Relaxed crystal structures

CdSe (P63/mmc), relaxed in r2SCAN+rVV10:
{"group": "P6_3/mmc", "cell": {"a": 3.994, "c": 6.635}, "sites": [["Cd", "2a", 0, 0, 0], ["Se", "2c", "1/3", "2/3", 0.25]]}

CdSe (Pm-3m), relaxed in r2SCAN+rVV10:
{"group": "Pm-3m", "cell": {"a": 3.51}, "sites": [["Cd", "1a", 0, 0, 0], ["Se", "1b", 0.5, 0.5, 0.5]]}

CdSe (Cmcm), relaxed in r2SCAN+rVV10:
{"group": "Cmcm", "cell": {"a": 3.877, "b": 12.959, "c": 3.931}, "sites": [["Cd", "4c", 0, 0.3406, 0.25], ["Se", "4c", 0, 0.1282, 0.25]]}

CdSe (Fm-3m), relaxed in PBEsol:
{"group": "Fm-3m", "cell": {"a": 5.627}, "sites": [["Cd", "4a", 0, 0, 0], ["Se", "4b", 0.5, 0.5, 0.5]]}
